Relaxed structures from a DFT study of these cases:
- a layer of atomic H on the Ir(111) surface; 10.3 H atoms/nm²
- subsurface interstitial H under the Ir(111) surface
- inward diffusion of H at the Ir(111) surface
- outward diffusion of H at the Ir(111) surface
- the transition state for diffusion of H into the Ir(111) surface

They can include metastable forms, forms that only their symmetry keeps from distorting, and reference structures, such as a clean host or a free molecule. Many lattices were held, and may come from another functional. Learned potentials proposed many of the starting structures, and made any amorphous part.

A slab (6 H and 54 Ir atoms), relaxed in rev-vdW-DF2 with the first 18 atoms held:
60
Lattice="8.1915 0 0 -4.0958 7.0941 0 0 0 24.6" pbc="T T F"
Ir 1.365 0.788 5.5
Ir 4.096 0.788 5.5
Ir 6.826 0.788 5.5
Ir 0 3.153 5.5
Ir 2.731 3.153 5.5
Ir 5.461 3.153 5.5
Ir -1.365 5.518 5.5
Ir 1.365 5.518 5.5
Ir 4.096 5.518 5.5
Ir 0 0 7.73
Ir 2.731 0 7.73
Ir 5.461 0 7.73
Ir -1.365 2.365 7.73
Ir 1.365 2.365 7.73
Ir 4.096 2.365 7.73
Ir -2.73 4.729 7.73
Ir 0 4.729 7.73
Ir 2.73 4.729 7.73
Ir -0.001 1.578 9.931
Ir 2.733 1.578 9.947
Ir 5.462 1.575 9.931
Ir -1.363 3.943 9.947
Ir 1.366 3.94 9.931
Ir 4.095 3.943 9.931
Ir -2.73 6.305 9.931
Ir -0.001 6.308 9.931
Ir 2.733 6.307 9.947
Ir 1.361 0.787 12.166
Ir 4.091 0.789 12.166
Ir 6.824 0.785 12.166
Ir -0.004 3.153 12.166
Ir 2.728 3.15 12.166
Ir 5.457 3.151 12.166
Ir -1.368 5.515 12.166
Ir 1.361 5.516 12.166
Ir 4.091 5.518 12.166
Ir 2.733 0.015 14.387
Ir 8.189 0 14.393
Ir -1.363 2.38 14.387
Ir 1.379 2.361 14.387
Ir 4.093 2.364 14.394
Ir -2.717 4.726 14.387
Ir -0.003 4.729 14.394
Ir 2.733 4.745 14.387
Ir 1.379 7.09 14.387
Ir -0.006 1.613 16.556
Ir 5.489 1.556 16.557
Ir 1.393 3.921 16.556
Ir 4.09 3.978 16.556
Ir -2.703 6.285 16.556
Ir -0.006 6.343 16.556
Ir 2.788 1.611 16.694
Ir -1.308 3.976 16.694
Ir 2.788 6.34 16.695
H 1.445 0.835 17.614
H 5.543 3.195 17.614
H 1.443 5.564 17.614
H 3.16 1.826 18.236
H -0.936 4.192 18.237
H 3.159 6.555 18.238

A slab (6 H and 54 Ir atoms), relaxed in rev-vdW-DF2 with the first 18 atoms held:
60
Lattice="8.1915 0 0 -4.0958 7.0941 0 0 0 24.6" pbc="T T F"
Ir 1.365 0.788 5.5
Ir 4.096 0.788 5.5
Ir 6.826 0.788 5.5
Ir 0 3.153 5.5
Ir 2.731 3.153 5.5
Ir 5.461 3.153 5.5
Ir -1.365 5.518 5.5
Ir 1.365 5.518 5.5
Ir 4.096 5.518 5.5
Ir 0 0 7.73
Ir 2.731 0 7.73
Ir 5.461 0 7.73
Ir -1.365 2.365 7.73
Ir 1.365 2.365 7.73
Ir 4.096 2.365 7.73
Ir -2.73 4.729 7.73
Ir 0 4.729 7.73
Ir 2.73 4.729 7.73
Ir 0 1.576 9.947
Ir 2.731 1.574 9.928
Ir 5.459 1.576 9.934
Ir -1.364 3.94 9.933
Ir 1.365 3.94 9.928
Ir 4.097 3.94 9.947
Ir -2.731 6.305 9.93
Ir 0 6.305 9.948
Ir 2.732 6.304 9.93
Ir 1.362 0.787 12.167
Ir 4.09 0.782 12.166
Ir 6.823 0.781 12.164
Ir 0.002 3.146 12.165
Ir 2.732 3.15 12.164
Ir 5.463 3.147 12.168
Ir -1.369 5.514 12.169
Ir 1.362 5.513 12.163
Ir 4.096 5.511 12.166
Ir 0.004 0.013 14.386
Ir -1.354 2.36 14.382
Ir 1.36 2.359 14.399
Ir 4.092 2.378 14.387
Ir 0.001 4.742 14.385
Ir 2.74 4.722 14.386
Ir 5.453 4.726 14.393
Ir -1.358 7.089 14.397
Ir 1.357 7.089 14.382
Ir 5.459 1.584 16.534
Ir 2.738 6.307 16.534
Ir 2.767 1.577 16.575
Ir -1.346 3.924 16.555
Ir 1.349 3.97 16.552
Ir -2.76 6.311 16.576
Ir -0.054 1.602 16.69
Ir 4.128 3.967 16.697
Ir 0.069 6.332 16.689
H 1.301 0.816 17.625
H 2.807 3.176 17.636
H -1.297 5.553 17.607
H -0.43 1.847 18.231
H 4.498 4.21 18.237
H 0.444 6.562 18.233

A slab (6 H and 54 Ir atoms), relaxed in rev-vdW-DF2 with the first 18 atoms held:
60
Lattice="8.1915 0 0 -4.0958 7.0941 0 0 0 24.6" pbc="T T F"
Ir 1.365 0.788 5.5
Ir 4.096 0.788 5.5
Ir 6.826 0.788 5.5
Ir 0 3.153 5.5
Ir 2.731 3.153 5.5
Ir 5.461 3.153 5.5
Ir -1.365 5.518 5.5
Ir 1.365 5.518 5.5
Ir 4.096 5.518 5.5
Ir 0 0 7.73
Ir 2.731 0 7.73
Ir 5.461 0 7.73
Ir -1.365 2.365 7.73
Ir 1.365 2.365 7.73
Ir 4.096 2.365 7.73
Ir -2.73 4.729 7.73
Ir 0 4.729 7.73
Ir 2.73 4.729 7.73
Ir -0.003 1.578 9.935
Ir 2.733 1.577 9.937
Ir 5.462 1.575 9.938
Ir -1.364 3.941 9.938
Ir 1.364 3.941 9.939
Ir 4.096 3.941 9.933
Ir -2.73 6.304 9.937
Ir 0 6.306 9.933
Ir 2.73 6.306 9.939
Ir 1.372 0.784 12.155
Ir 4.09 0.789 12.166
Ir 6.829 0.786 12.17
Ir 2.732 3.146 12.165
Ir 0.003 3.151 12.17
Ir 5.458 3.155 12.167
Ir -1.369 5.522 12.166
Ir 1.366 5.517 12.171
Ir 4.103 5.52 12.165
Ir 2.728 0.002 14.413
Ir 1.37 2.363 14.387
Ir 4.091 2.363 14.395
Ir 6.824 2.366 14.376
Ir -2.731 4.735 14.395
Ir 0.005 4.731 14.384
Ir 2.727 4.732 14.381
Ir -4.091 7.091 14.387
Ir 1.366 7.089 14.384
Ir -0.022 1.589 16.562
Ir 2.723 1.627 16.606
Ir 5.492 1.557 16.593
Ir -1.333 3.925 16.593
Ir 1.377 3.938 16.612
Ir 4.054 3.965 16.565
Ir -2.778 6.288 16.606
Ir 0.035 6.286 16.588
Ir 2.739 6.298 16.612
H 1.346 0.799 17.626
H 4.128 0.798 17.622
H 5.525 3.116 17.619
H -1.358 5.486 17.623
H 1.371 3.943 18.216
H 2.732 6.3 18.216

A slab (6 H and 54 Ir atoms), relaxed in rev-vdW-DF2 with the first 18 atoms held:
60
Lattice="8.1915 0 0 -4.0958 7.0941 0 0 0 24.6" pbc="T T F"
Ir 1.365 0.788 5.5
Ir 4.096 0.788 5.5
Ir 6.826 0.788 5.5
Ir 0 3.153 5.5
Ir 2.731 3.153 5.5
Ir 5.461 3.153 5.5
Ir -1.365 5.518 5.5
Ir 1.365 5.518 5.5
Ir 4.096 5.518 5.5
Ir 0 0 7.73
Ir 2.731 0 7.73
Ir 5.461 0 7.73
Ir -1.365 2.365 7.73
Ir 1.365 2.365 7.73
Ir 4.096 2.365 7.73
Ir -2.73 4.729 7.73
Ir 0 4.729 7.73
Ir 2.73 4.729 7.73
Ir -0.002 1.577 9.932
Ir 2.73 1.579 9.936
Ir 5.463 1.575 9.942
Ir -1.365 3.941 9.936
Ir 1.366 3.94 9.942
Ir 4.094 3.942 9.933
Ir -2.73 6.303 9.941
Ir -0.001 6.303 9.932
Ir 2.731 6.306 9.936
Ir 1.37 0.785 12.16
Ir 4.094 0.794 12.159
Ir 6.823 0.791 12.168
Ir 0.001 3.149 12.167
Ir 2.734 3.144 12.168
Ir 5.46 3.156 12.167
Ir -1.369 5.525 12.167
Ir 1.367 5.52 12.167
Ir 4.101 5.52 12.17
Ir 1.368 2.357 14.386
Ir 4.098 2.362 14.399
Ir 6.823 2.36 14.381
Ir -2.734 4.741 14.4
Ir 0.007 4.73 14.37
Ir 2.729 4.731 14.385
Ir -4.086 7.085 14.401
Ir -1.373 7.092 14.411
Ir 1.365 7.092 14.385
Ir 5.495 1.549 16.606
Ir -0.024 1.59 16.561
Ir 2.717 1.608 16.597
Ir -1.321 3.947 16.564
Ir 1.367 3.936 16.612
Ir 4.055 3.948 16.563
Ir 0.006 6.258 16.561
Ir 2.727 6.3 16.604
Ir -2.733 6.247 16.685
H 1.369 0.742 17.621
H 4.116 0.796 17.612
H 5.508 3.107 17.602
H 1.359 3.93 18.217
H -2.737 5.849 18.237
H 2.723 6.301 18.209

A slab (6 H and 54 Ir atoms), relaxed in rev-vdW-DF2 with the first 18 atoms held:
60
Lattice="8.1915 0 0 -4.0958 7.0941 0 0 0 24.6" pbc="T T F"
Ir 1.365 0.788 5.5
Ir 4.096 0.788 5.5
Ir 6.826 0.788 5.5
Ir 0 3.153 5.5
Ir 2.731 3.153 5.5
Ir 5.461 3.153 5.5
Ir -1.365 5.518 5.5
Ir 1.365 5.518 5.5
Ir 4.096 5.518 5.5
Ir 0 0 7.73
Ir 2.731 0 7.73
Ir 5.461 0 7.73
Ir -1.365 2.365 7.73
Ir 1.365 2.365 7.73
Ir 4.096 2.365 7.73
Ir -2.73 4.729 7.73
Ir 0 4.729 7.73
Ir 2.73 4.729 7.73
Ir -0.004 1.577 9.933
Ir 2.732 1.578 9.941
Ir 5.463 1.574 9.935
Ir -1.364 3.941 9.937
Ir 1.367 3.94 9.941
Ir 4.094 3.94 9.933
Ir -2.73 6.304 9.942
Ir 0.002 6.305 9.932
Ir 2.731 6.307 9.937
Ir 1.369 0.788 12.165
Ir 4.093 0.788 12.167
Ir 6.828 0.787 12.171
Ir 2.733 3.145 12.169
Ir 0.003 3.152 12.167
Ir 5.459 3.154 12.161
Ir -1.367 5.523 12.165
Ir 1.366 5.519 12.169
Ir 4.102 5.52 12.165
Ir 2.729 0.005 14.398
Ir 1.37 2.37 14.393
Ir 4.093 2.362 14.391
Ir 6.824 2.363 14.371
Ir 0.018 4.726 14.38
Ir 2.722 4.732 14.394
Ir 5.457 4.73 14.378
Ir 1.376 7.085 14.394
Ir 4.091 7.089 14.391
Ir -0.034 1.591 16.561
Ir 2.732 1.599 16.601
Ir 5.486 1.566 16.6
Ir -1.349 3.974 16.565
Ir 4.088 3.959 16.557
Ir -2.73 6.256 16.574
Ir -0.033 6.278 16.563
Ir 1.342 3.909 16.682
Ir 2.765 6.335 16.682
H 1.382 0.788 17.602
H 4.115 0.806 17.623
H 5.51 3.135 17.618
H 1.892 5.21 17.751
H 1.163 3.507 18.223
H 3.013 6.665 18.232

A slab (6 H and 54 Ir atoms), relaxed in rev-vdW-DF2 with the first 18 atoms held:
60
Lattice="8.1915 0 0 -4.0958 7.0941 0 0 0 24.6" pbc="T T F"
Ir 1.365 0.788 5.5
Ir 4.096 0.788 5.5
Ir 6.826 0.788 5.5
Ir 0 3.153 5.5
Ir 2.731 3.153 5.5
Ir 5.461 3.153 5.5
Ir -1.365 5.518 5.5
Ir 1.365 5.518 5.5
Ir 4.096 5.518 5.5
Ir 0 0 7.73
Ir 2.731 0 7.73
Ir 5.461 0 7.73
Ir -1.365 2.365 7.73
Ir 1.365 2.365 7.73
Ir 4.096 2.365 7.73
Ir -2.73 4.729 7.73
Ir 0 4.729 7.73
Ir 2.73 4.729 7.73
Ir -0.006 1.577 9.93
Ir 2.733 1.578 9.938
Ir 5.462 1.574 9.939
Ir -1.365 3.94 9.933
Ir 1.365 3.942 9.948
Ir 4.097 3.942 9.934
Ir -2.731 6.304 9.938
Ir 0.001 6.307 9.932
Ir 2.731 6.309 9.936
Ir 1.37 0.791 12.153
Ir 4.089 0.792 12.17
Ir 6.83 0.789 12.177
Ir 0.008 3.157 12.167
Ir 2.735 3.155 12.169
Ir 5.465 3.155 12.167
Ir -1.367 5.522 12.157
Ir 1.368 5.523 12.173
Ir 4.103 5.523 12.166
Ir 2.724 0 14.389
Ir 5.473 0.005 14.403
Ir 8.185 0 14.397
Ir 6.813 2.347 14.394
Ir 1.363 2.363 14.385
Ir 4.102 2.36 14.388
Ir 0.008 4.727 14.374
Ir 2.72 4.73 14.391
Ir 5.456 4.726 14.382
Ir -0.036 6.272 16.54
Ir 0 1.605 16.579
Ir 2.725 1.579 16.562
Ir 1.347 3.923 16.616
Ir -1.34 3.972 16.561
Ir 4.071 3.952 16.559
Ir -2.72 6.255 16.581
Ir 5.394 1.532 16.734
Ir 2.739 6.238 16.657
H 1.374 0.77 17.614
H 6.827 0.79 17.615
H 5.509 3.129 17.618
H 4.855 1.2 18.209
H 1.292 3.874 18.219
H 2.75 5.903 18.225

A slab (6 H and 54 Ir atoms), relaxed in rev-vdW-DF2 with the first 18 atoms held:
60
Lattice="8.1915 0 0 -4.0958 7.0941 0 0 0 24.6" pbc="T T F"
Ir 1.365 0.788 5.5
Ir 4.096 0.788 5.5
Ir 6.826 0.788 5.5
Ir 0 3.153 5.5
Ir 2.731 3.153 5.5
Ir 5.461 3.153 5.5
Ir -1.365 5.518 5.5
Ir 1.365 5.518 5.5
Ir 4.096 5.518 5.5
Ir 0 0 7.73
Ir 2.731 0 7.73
Ir 5.461 0 7.73
Ir -1.365 2.365 7.73
Ir 1.365 2.365 7.73
Ir 4.096 2.365 7.73
Ir -2.73 4.729 7.73
Ir 0 4.729 7.73
Ir 2.73 4.729 7.73
Ir -0.004 1.578 9.93
Ir 2.73 1.578 9.94
Ir 5.464 1.573 9.938
Ir -1.366 3.94 9.939
Ir 1.365 3.941 9.941
Ir 4.094 3.943 9.935
Ir -2.729 6.303 9.936
Ir 0.001 6.306 9.934
Ir 2.728 6.307 9.937
Ir 1.367 0.783 12.159
Ir 4.085 0.791 12.165
Ir 6.821 0.792 12.171
Ir 2.731 3.144 12.169
Ir 0.003 3.153 12.17
Ir 5.459 3.157 12.17
Ir -1.367 5.522 12.168
Ir 1.365 5.518 12.171
Ir 4.102 5.514 12.164
Ir 2.733 0.01 14.399
Ir 5.468 0.002 14.382
Ir 1.374 2.368 14.385
Ir 4.091 2.364 14.403
Ir 6.824 2.361 14.375
Ir 0.008 4.728 14.384
Ir 2.727 4.733 14.386
Ir 5.453 4.732 14.389
Ir 4.095 7.093 14.351
H 4.073 7.068 16.298
Ir 5.503 1.55 16.612
Ir 2.706 1.589 16.618
Ir -0.022 1.713 16.618
Ir -1.362 3.944 16.572
Ir 1.397 3.92 16.625
Ir 4.073 3.989 16.579
Ir -2.616 6.212 16.647
Ir 0.003 6.288 16.558
Ir 2.603 6.23 16.72
H 4.114 0.869 17.632
H 5.483 3.134 17.618
H 1.445 0.809 17.66
H 1.387 3.908 18.228
H 2.675 6.269 18.319

A slab (6 H and 54 Ir atoms), relaxed in rev-vdW-DF2 with the first 18 atoms held:
60
Lattice="8.1915 0 0 -4.0958 7.0941 0 0 0 24.6" pbc="T T F"
Ir 1.365 0.788 5.5
Ir 4.096 0.788 5.5
Ir 6.826 0.788 5.5
Ir 0 3.153 5.5
Ir 2.731 3.153 5.5
Ir 5.461 3.153 5.5
Ir -1.365 5.518 5.5
Ir 1.365 5.518 5.5
Ir 4.096 5.518 5.5
Ir 0 0 7.73
Ir 2.731 0 7.73
Ir 5.461 0 7.73
Ir -1.365 2.365 7.73
Ir 1.365 2.365 7.73
Ir 4.096 2.365 7.73
Ir -2.73 4.729 7.73
Ir 0 4.729 7.73
Ir 2.73 4.729 7.73
Ir -0.004 1.578 9.934
Ir 2.731 1.579 9.936
Ir 5.462 1.575 9.937
Ir -1.365 3.941 9.94
Ir 1.364 3.942 9.942
Ir 4.094 3.941 9.935
Ir -2.73 6.303 9.939
Ir 0 6.305 9.936
Ir 2.729 6.308 9.94
Ir 1.374 0.789 12.147
Ir 4.084 0.794 12.156
Ir 6.826 0.791 12.172
Ir 2.731 3.143 12.16
Ir -0.001 3.152 12.175
Ir 5.459 3.156 12.173
Ir -1.373 5.523 12.169
Ir 1.36 5.517 12.168
Ir 4.101 5.519 12.164
Ir 0.066 0.037 14.364
Ir 2.731 0.001 14.43
Ir 5.403 0.031 14.367
Ir 1.361 2.368 14.408
Ir 4.093 2.365 14.414
Ir 6.822 2.367 14.392
Ir 0.001 4.729 14.389
Ir 2.723 4.661 14.368
Ir 5.457 4.729 14.403
H 2.736 6.31 15.048
Ir 5.504 1.544 16.63
Ir -0.043 1.577 16.591
Ir 2.72 1.61 16.619
Ir 1.361 3.943 16.65
Ir -1.34 3.966 16.579
Ir 4.061 3.982 16.6
Ir -2.752 6.255 16.608
Ir 0.007 6.259 16.594
Ir 2.743 6.298 16.912
H 1.379 0.811 17.632
H 4.093 0.822 17.633
H 5.503 3.144 17.614
H 1.356 3.94 18.252
H 2.756 6.315 18.499

A slab (6 H and 54 Ir atoms), relaxed in rev-vdW-DF2 with the first 18 atoms held:
60
Lattice="8.1915 0 0 -4.0958 7.0941 0 0 0 24.6" pbc="T T F"
Ir 1.365 0.788 5.5
Ir 4.096 0.788 5.5
Ir 6.826 0.788 5.5
Ir 0 3.153 5.5
Ir 2.731 3.153 5.5
Ir 5.461 3.153 5.5
Ir -1.365 5.518 5.5
Ir 1.365 5.518 5.5
Ir 4.096 5.518 5.5
Ir 0 0 7.73
Ir 2.731 0 7.73
Ir 5.461 0 7.73
Ir -1.365 2.365 7.73
Ir 1.365 2.365 7.73
Ir 4.096 2.365 7.73
Ir -2.73 4.729 7.73
Ir 0 4.729 7.73
Ir 2.73 4.729 7.73
Ir -0.006 1.577 9.932
Ir 2.732 1.579 9.936
Ir 5.464 1.574 9.935
Ir -1.364 3.941 9.932
Ir 1.365 3.942 9.939
Ir 4.095 3.943 9.933
Ir -2.732 6.303 9.937
Ir 0.002 6.305 9.933
Ir 2.73 6.308 9.936
Ir 1.37 0.785 12.162
Ir 4.092 0.789 12.173
Ir 6.829 0.779 12.178
Ir 0.043 3.129 12.157
Ir 2.732 3.148 12.175
Ir 5.418 3.13 12.152
Ir 1.374 5.523 12.176
Ir 4.095 5.524 12.172
Ir -1.368 5.568 12.152
H -1.375 3.93 13.113
Ir 0.007 0.001 14.401
Ir 2.732 0.01 14.428
Ir 6.824 2.327 14.426
Ir 1.374 2.36 14.413
Ir 4.086 2.359 14.419
Ir 0.04 4.745 14.418
Ir 2.727 4.729 14.4
Ir 5.43 4.746 14.436
Ir 1.368 7.093 14.399
Ir -0.024 1.587 16.591
Ir 2.723 1.61 16.641
Ir 5.491 1.552 16.623
Ir 1.369 3.939 16.641
Ir -1.332 3.969 16.595
Ir 4.061 3.971 16.594
Ir -2.738 6.27 16.603
Ir -0.004 6.271 16.59
Ir 2.743 6.305 16.637
H 5.501 3.152 17.624
H 1.362 0.802 17.655
H 4.109 0.799 17.652
H 1.37 3.945 18.245
H 2.736 6.304 18.24

A slab (6 H and 54 Ir atoms), relaxed in rev-vdW-DF2 with the first 18 atoms held:
60
Lattice="8.1915 0 0 -4.0958 7.0941 0 0 0 24.6" pbc="T T F"
Ir 1.365 0.788 5.5
Ir 4.096 0.788 5.5
Ir 6.826 0.788 5.5
Ir 0 3.153 5.5
Ir 2.731 3.153 5.5
Ir 5.461 3.153 5.5
Ir -1.365 5.518 5.5
Ir 1.365 5.518 5.5
Ir 4.096 5.518 5.5
Ir 0 0 7.73
Ir 2.731 0 7.73
Ir 5.461 0 7.73
Ir -1.365 2.365 7.73
Ir 1.365 2.365 7.73
Ir 4.096 2.365 7.73
Ir -2.73 4.729 7.73
Ir 0 4.729 7.73
Ir 2.73 4.729 7.73
Ir -0.007 1.579 9.937
Ir 2.732 1.577 9.928
Ir 5.465 1.576 9.938
Ir -1.365 3.938 9.941
Ir 1.363 3.938 9.941
Ir 4.096 3.939 9.934
Ir -2.729 6.305 9.928
Ir -0.001 6.306 9.927
Ir 2.73 6.31 9.937
Ir 1.287 5.564 12.15
Ir 4.176 5.565 12.145
Ir 1.368 0.787 12.169
Ir 4.094 0.793 12.179
Ir 6.827 0.792 12.184
Ir -0.003 3.149 12.179
Ir 2.73 3.061 12.151
Ir 5.46 3.152 12.177
Ir -1.371 5.518 12.179
H 2.73 4.733 12.746
Ir -0.001 0.004 14.417
Ir 2.729 0.007 14.432
Ir 5.463 0.003 14.416
Ir 1.363 2.362 14.416
Ir 4.095 2.362 14.423
Ir 6.823 2.363 14.395
Ir 0.002 4.727 14.401
Ir 5.459 4.729 14.411
Ir 2.718 4.734 14.525
Ir -0.032 1.591 16.597
Ir 2.721 1.61 16.632
Ir 5.495 1.557 16.631
Ir -1.338 3.971 16.599
Ir 4.086 3.96 16.615
Ir -2.74 6.262 16.604
Ir -0.008 6.266 16.594
Ir 1.343 3.929 16.665
Ir 2.742 6.324 16.666
H 1.362 0.799 17.641
H 4.107 0.798 17.642
H 5.522 3.138 17.658
H 1.307 3.932 18.271
H 2.739 6.329 18.272

A slab (6 H and 54 Ir atoms), relaxed in rev-vdW-DF2 with the first 18 atoms held:
60
Lattice="8.1915 0 0 -4.0958 7.0941 0 0 0 24.6" pbc="T T F"
Ir 1.365 0.788 5.5
Ir 4.096 0.788 5.5
Ir 6.826 0.788 5.5
Ir 0 3.153 5.5
Ir 2.731 3.153 5.5
Ir 5.461 3.153 5.5
Ir -1.365 5.518 5.5
Ir 1.365 5.518 5.5
Ir 4.096 5.518 5.5
Ir 0 0 7.73
Ir 2.731 0 7.73
Ir 5.461 0 7.73
Ir -1.365 2.365 7.73
Ir 1.365 2.365 7.73
Ir 4.096 2.365 7.73
Ir -2.73 4.729 7.73
Ir 0 4.729 7.73
Ir 2.73 4.729 7.73
Ir -0.006 1.577 9.937
Ir 2.732 1.568 9.933
Ir 5.463 1.574 9.94
Ir -1.365 3.941 9.941
Ir 1.357 3.945 9.936
Ir 4.102 3.944 9.93
Ir -2.731 6.303 9.94
Ir 0 6.307 9.937
Ir 2.73 6.31 9.941
Ir 2.731 3.152 12.078
Ir 1.371 0.783 12.163
Ir 4.092 0.788 12.173
Ir 6.829 0.788 12.18
Ir -0.004 3.153 12.175
Ir 5.463 3.156 12.175
Ir -1.371 5.524 12.175
Ir 1.362 5.524 12.176
Ir 4.102 5.523 12.173
H 2.737 3.135 13.841
Ir 2.729 0 14.423
Ir 1.288 2.319 14.447
Ir 6.825 2.363 14.395
Ir -2.731 4.732 14.403
Ir 0.006 4.731 14.392
Ir 2.726 4.826 14.44
Ir -4.091 7.091 14.414
Ir 1.367 7.09 14.405
Ir 4.174 2.315 14.468
Ir -0.042 1.579 16.62
Ir 2.722 1.607 16.641
Ir 1.371 3.94 16.643
Ir -1.334 3.968 16.59
Ir 4.066 3.974 16.604
Ir -2.731 6.253 16.605
Ir -0.01 6.262 16.59
Ir 5.508 1.538 16.657
Ir 2.747 6.314 16.686
H 1.362 0.8 17.648
H 5.505 3.147 17.632
H 4.103 0.803 17.651
H 1.364 3.96 18.247
H 2.73 6.336 18.288

A slab (6 H and 54 Ir atoms), relaxed in rev-vdW-DF2 with the first 18 atoms held:
60
Lattice="8.1915 0 0 -4.0958 7.0941 0 0 0 24.6" pbc="T T F"
Ir 1.365 0.788 5.5
Ir 4.096 0.788 5.5
Ir 6.826 0.788 5.5
Ir 0 3.153 5.5
Ir 2.731 3.153 5.5
Ir 5.461 3.153 5.5
Ir -1.365 5.518 5.5
Ir 1.365 5.518 5.5
Ir 4.096 5.518 5.5
Ir 0 0 7.73
Ir 2.731 0 7.73
Ir 5.461 0 7.73
Ir -1.365 2.365 7.73
Ir 1.365 2.365 7.73
Ir 4.096 2.365 7.73
Ir -2.73 4.729 7.73
Ir 0 4.729 7.73
Ir 2.73 4.729 7.73
Ir -0.003 1.576 9.933
Ir 2.732 1.58 9.936
Ir 5.462 1.573 9.935
Ir -1.364 3.941 9.938
Ir 1.367 3.94 9.94
Ir 4.093 3.941 9.933
Ir -2.73 6.306 9.937
Ir 0.001 6.308 9.934
Ir 2.73 6.308 9.93
Ir 1.378 0.789 12.163
Ir 4.084 0.795 12.172
Ir 6.828 0.833 12.159
Ir 2.732 3.14 12.175
Ir 0.002 3.151 12.176
Ir 5.458 3.154 12.173
Ir -1.37 5.524 12.173
Ir 1.325 5.497 12.154
Ir 4.139 5.498 12.151
H 2.726 6.289 13.136
Ir 0.031 0.017 14.435
Ir 2.73 0.004 14.419
Ir 5.436 0.016 14.434
Ir -1.368 2.368 14.397
Ir 1.365 2.365 14.402
Ir 4.093 2.365 14.409
Ir -2.73 4.727 14.408
Ir 0.003 4.727 14.397
Ir 2.723 4.698 14.433
Ir -0.03 1.598 16.59
Ir 2.722 1.611 16.626
Ir 5.497 1.561 16.624
Ir 1.362 3.938 16.643
Ir -1.333 3.969 16.598
Ir 4.071 3.971 16.594
Ir -2.733 6.258 16.602
Ir -0.008 6.265 16.591
Ir 2.743 6.306 16.642
H 1.366 0.805 17.635
H 4.1 0.799 17.636
H 5.503 3.156 17.639
H 1.344 3.945 18.247
H 2.739 6.299 18.246

A slab (6 H and 54 Ir atoms), relaxed in rev-vdW-DF2 with the first 18 atoms held:
60
Lattice="8.1915 0 0 -4.0958 7.0941 0 0 0 24.6" pbc="T T F"
Ir 1.365 0.788 5.5
Ir 4.096 0.788 5.5
Ir 6.826 0.788 5.5
Ir 0 3.153 5.5
Ir 2.731 3.153 5.5
Ir 5.461 3.153 5.5
Ir -1.365 5.518 5.5
Ir 1.365 5.518 5.5
Ir 4.096 5.518 5.5
Ir 0 0 7.73
Ir 2.731 0 7.73
Ir 5.461 0 7.73
Ir -1.365 2.365 7.73
Ir 1.365 2.365 7.73
Ir 4.096 2.365 7.73
Ir -2.73 4.729 7.73
Ir 0 4.729 7.73
Ir 2.73 4.729 7.73
Ir -0.004 1.578 9.935
Ir 2.733 1.579 9.939
Ir 5.463 1.574 9.935
Ir -1.363 3.941 9.938
Ir 1.366 3.94 9.94
Ir 4.094 3.941 9.932
Ir -2.73 6.304 9.939
Ir 0.002 6.306 9.933
Ir 2.73 6.308 9.937
Ir 1.366 0.79 12.162
Ir 4.09 0.79 12.164
Ir 6.826 0.788 12.172
Ir 2.733 3.148 12.17
Ir 0.001 3.155 12.169
Ir 5.459 3.155 12.162
Ir -1.369 5.525 12.163
Ir 1.367 5.519 12.172
Ir 4.101 5.521 12.166
Ir 2.732 0.007 14.392
Ir 1.371 2.367 14.389
Ir 4.097 2.362 14.389
Ir 6.826 2.362 14.372
Ir -2.73 4.729 14.377
Ir 0.018 4.73 14.382
Ir 2.725 4.734 14.396
Ir -4.095 7.092 14.388
Ir 1.374 7.087 14.394
Ir -0.03 1.592 16.562
Ir 2.741 1.596 16.6
Ir 5.502 1.566 16.598
Ir -1.34 3.961 16.565
Ir 4.088 3.963 16.561
Ir -2.719 6.253 16.571
Ir -0.03 6.28 16.58
Ir 1.371 3.893 16.66
Ir 2.793 6.329 16.663
H 1.386 0.789 17.598
H 4.113 0.802 17.624
H 5.511 3.147 17.616
H 1.389 5.487 17.595
H 1.414 3.539 18.223
H 3.083 6.461 18.235

A slab (6 H and 54 Ir atoms), relaxed in rev-vdW-DF2 with the first 18 atoms held:
60
Lattice="8.1915 0 0 -4.0958 7.0941 0 0 0 24.6" pbc="T T F"
Ir 1.365 0.788 5.5
Ir 4.096 0.788 5.5
Ir 6.826 0.788 5.5
Ir 0 3.153 5.5
Ir 2.731 3.153 5.5
Ir 5.461 3.153 5.5
Ir -1.365 5.518 5.5
Ir 1.365 5.518 5.5
Ir 4.096 5.518 5.5
Ir 0 0 7.73
Ir 2.731 0 7.73
Ir 5.461 0 7.73
Ir -1.365 2.365 7.73
Ir 1.365 2.365 7.73
Ir 4.096 2.365 7.73
Ir -2.73 4.729 7.73
Ir 0 4.729 7.73
Ir 2.73 4.729 7.73
Ir -0.004 1.577 9.932
Ir 2.731 1.579 9.94
Ir 5.462 1.575 9.934
Ir -1.365 3.941 9.937
Ir 1.366 3.941 9.94
Ir 4.094 3.941 9.932
Ir -2.731 6.304 9.94
Ir 0.001 6.305 9.936
Ir 2.729 6.307 9.938
Ir 1.369 0.787 12.162
Ir 4.093 0.788 12.167
Ir 6.828 0.788 12.17
Ir 2.732 3.145 12.17
Ir 0.002 3.152 12.166
Ir 5.457 3.156 12.161
Ir -1.367 5.523 12.165
Ir 1.367 5.518 12.173
Ir 4.103 5.521 12.167
Ir 2.728 0.007 14.4
Ir 1.369 2.371 14.392
Ir 4.089 2.364 14.39
Ir 6.821 2.364 14.368
Ir 0.012 4.73 14.378
Ir 2.723 4.732 14.396
Ir 5.455 4.733 14.378
Ir 1.371 7.088 14.392
Ir 4.09 7.089 14.391
Ir -0.031 1.587 16.557
Ir 2.72 1.596 16.6
Ir 5.48 1.568 16.594
Ir -1.355 3.979 16.564
Ir 4.098 3.953 16.576
Ir -2.734 6.268 16.572
Ir -0.022 6.275 16.565
Ir 1.313 3.917 16.665
Ir 2.737 6.353 16.671
H 1.375 0.796 17.612
H 4.101 0.804 17.617
H 5.502 3.147 17.629
H 2.66 4.758 17.607
H 0.994 3.766 18.231
H 2.724 6.68 18.241
